Relaxed structures from a DFT study of the aqueous cleavage of the In-O bond of In(OH)2(H2O)-OSi(OH)3 (a cluster model of a silicate of In) by HF; 3 further explicit waters

They can include metastable forms and fragments. Learned potentials proposed many of the starting structures.

The reactants' complex (1 F, 14 H, 1 In, 10 O and 1 Si atoms, singlet), relaxed in B3LYP-D4 in a continuum of water:
27
pbc="F F F"
O -0.92 0.144 -1.937
Si -1.431 1.22 -0.793
O -0.752 2.697 -1.063
O -3.039 1.358 -1.107
O -1.147 0.704 0.702
In 0.245 -0.48 1.63
O -1.061 -2.296 1.294
O 0.51 -0.842 3.618
O 1.636 -1.333 0.182
F 1.661 -0.02 -1.914
O 1.951 2.225 -0.675
O 1.79 1.16 1.745
O -1.525 -2.45 -1.295
H 0.074 0.068 -2.03
H 0.221 2.733 -0.92
H -3.598 1.779 -0.438
H -1.268 -2.414 0.315
H 1.898 1.633 0.867
H 1.408 -2.25 -0.041
H 1.668 -0.812 -0.71
H -0.096 -1.545 3.898
H 1.967 1.399 -1.239
H 1.558 1.844 2.395
H 2.709 2.766 -0.941
H -0.656 -3.127 1.59
H -1.358 -1.521 -1.597
H -2.444 -2.638 -1.536

The products' complex (1 F, 14 H, 1 In, 10 O and 1 Si atoms, singlet), relaxed in B3LYP-D4 in a continuum of water:
27
pbc="F F F"
O 3.023 -0.375 -0.378
Si 2.015 0.833 -0.836
O 1.066 0.407 -2.084
O 2.938 2.074 -1.378
O 1.115 1.344 0.443
In -1.784 -0.891 0.195
O -0.258 -0.593 1.59
O -2.88 1.01 0.753
O -0.73 -2.795 -0.508
F -3.393 -1.986 0.773
O -1.13 2.929 0.248
O -1.465 -0.148 -1.709
O 1.562 -2.346 0.849
H 2.607 -1.153 0.069
H 0.085 0.214 -1.932
H 3.659 2.39 -0.814
H -0.601 -0.401 2.475
H -3.143 1.056 1.687
H -0.625 -2.823 -1.474
H 0.188 -2.812 -0.128
H -2.263 1.789 0.591
H 0.63 0.638 0.971
H -1.985 0.66 -1.84
H -0.276 2.431 0.252
H -1.232 3.251 -0.661
H 0.946 -1.737 1.348
H 1.93 -2.966 1.496

An intermediate (1 F, 14 H, 1 In, 10 O and 1 Si atoms, singlet), relaxed in B3LYP-D4 in a continuum of water:
27
pbc="F F F"
O 2.298 0.456 -1.712
Si 0.854 1.247 -1.593
O -0.126 0.913 -2.862
O 1.211 2.853 -1.761
O 0.135 0.887 -0.191
In -1.564 -0.35 0.158
O -0.937 -0.367 2.351
O -2.692 1.56 0.757
O -0.322 -2.227 -0.149
F -3.148 -1.475 0.862
O 1.61 0.311 1.916
O -2.233 -0.24 -1.842
O 2.278 -1.635 0.131
H 2.385 -0.352 -1.159
H -0.976 0.436 -2.592
H 1.955 3.196 -1.246
H 0.034 -0.172 2.427
H -2.23 2.359 0.451
H 0.66 -2.082 -0.032
H -0.56 -2.951 0.452
H -3.586 1.621 0.381
H -1.081 -1.229 2.774
H -2.439 -1.125 -2.177
H 2.098 1.036 2.333
H 1.152 0.691 1.109
H 2.272 -1.047 0.923
H 2.953 -2.312 0.289

An intermediate (1 F, 14 H, 1 In, 10 O and 1 Si atoms, singlet), relaxed in B3LYP-D4 in a continuum of water:
27
pbc="F F F"
O 2.582 -0.927 0.908
Si 1.899 -1.001 -0.556
O 2.378 0.142 -1.614
O 2.286 -2.41 -1.299
O 0.26 -0.851 -0.301
In -0.903 0.218 1.477
O -2.528 0.255 0.16
O 0.829 -0.178 2.593
O -0.073 2.184 0.675
F -1.9 1.168 3.039
O 0.379 1.958 -1.964
O -1.441 -0.028 -2.157
O -1.573 -1.91 2.062
H 1.957 -0.6 1.655
H 1.756 0.891 -1.786
H 2.281 -3.219 -0.767
H -3.052 1.053 0.324
H 1.073 0.604 3.11
H 0.771 2.422 1.092
H 0.104 2.169 -0.307
H -1.975 -2.411 1.332
H 0.363 2.722 -2.559
H -0.345 1.35 -2.252
H -2.027 0.119 -1.341
H -1.947 -0.543 -2.801
H -0.843 -2.464 2.387
H -0.312 -0.712 -1.109
